Relaxed structures: W(110) on TaN-ended TaN(0001) (ε-TaN structure)

The metal film is strained to fit the substrate, and the learned potential PET-MAD placed it. DFT then relaxed the substrate's upper half and the film's two nearest planes, with the rest of the film rigid.

The substrate's slab alone (27 N and 27 Ta atoms), relaxed in r2SCAN+rVV10:
54
Lattice="5.189 0 0 -2.5945 13.4814 0 0 0 26.9698" pbc="T T F"
Ta 2.595 1.499 5.5
Ta -0.002 2.997 5.5
Ta 0.001 5.993 5.5
Ta 2.592 7.49 5.5
Ta 2.595 10.487 5.5
Ta -0.002 11.984 5.5
Ta 0 0.001 6.877
N 2.028 0.001 6.921
N 4.175 1.757 6.923
N 1.579 2.737 6.92
N -0.566 4.495 6.921
Ta 2.594 4.495 6.877
N 1.58 6.251 6.923
N -1.015 7.231 6.92
Ta 0 8.988 6.877
N 2.028 8.988 6.921
N -1.014 10.745 6.923
N 1.58 11.725 6.92
Ta 2.595 1.498 8.369
Ta 0 2.996 8.369
Ta 0 5.992 8.369
Ta 2.594 7.49 8.369
Ta 2.594 10.486 8.369
Ta 0 11.983 8.369
Ta 5.188 -0.001 9.75
Ta 2.594 4.493 9.75
Ta -0.001 8.987 9.75
N 2.027 -0.001 9.812
N 4.174 1.756 9.812
N 1.579 2.737 9.812
N -0.567 4.493 9.812
N 1.58 6.249 9.812
N -1.015 7.23 9.812
N 2.027 8.987 9.812
N -1.015 10.743 9.812
N 1.579 11.724 9.812
Ta 2.592 1.496 11.384
Ta -0.001 2.995 11.384
Ta -0.002 5.99 11.384
Ta 2.593 7.488 11.384
Ta 2.592 10.484 11.384
Ta -0.001 11.982 11.384
N 4.223 1.67 12.567
N 1.629 2.821 12.568
N -0.668 4.492 12.567
Ta 2.592 4.492 12.567
N 1.628 6.163 12.567
N -0.966 7.314 12.568
Ta -0.002 8.986 12.567
N 1.927 8.986 12.567
N -0.966 10.657 12.567
N 1.629 11.808 12.568
N -0.668 13.479 12.567
Ta 2.592 13.48 12.567

The strained film alone (40 W atoms), relaxed in r2SCAN+rVV10:
40
Lattice="5.189 0 0 -2.5945 13.4814 0 0 0 26.9698" pbc="T T F"
W 4.248 1.066 14.93
W 1.394 2.414 14.93
W 3.729 3.762 14.93
W 0.875 5.11 14.93
W 3.21 6.458 14.93
W 0.356 7.806 14.93
W 2.691 9.154 14.93
W -0.163 10.503 14.93
W 2.172 11.851 14.93
W -0.682 13.199 14.93
W 0.478 0.398 17.102
W 2.813 1.746 17.102
W -0.041 3.094 17.102
W 2.294 4.442 17.102
W -0.56 5.79 17.102
W 1.775 7.138 17.102
W -1.079 8.486 17.102
W 1.256 9.835 17.102
W -1.598 11.183 17.102
W 0.737 12.531 17.102
W 4.239 1.072 19.34
W 1.385 2.42 19.34
W 3.72 3.768 19.34
W 0.866 5.116 19.34
W 3.201 6.464 19.34
W 0.347 7.812 19.34
W 2.682 9.161 19.34
W -0.172 10.509 19.34
W 2.163 11.857 19.34
W -0.691 13.205 19.34
W 0.477 0.398 21.576
W 2.812 1.746 21.576
W -0.042 3.094 21.576
W 2.293 4.442 21.576
W -0.561 5.79 21.576
W 1.774 7.138 21.576
W -1.08 8.486 21.576
W 1.255 9.835 21.576
W -1.599 11.183 21.576
W 0.736 12.531 21.576
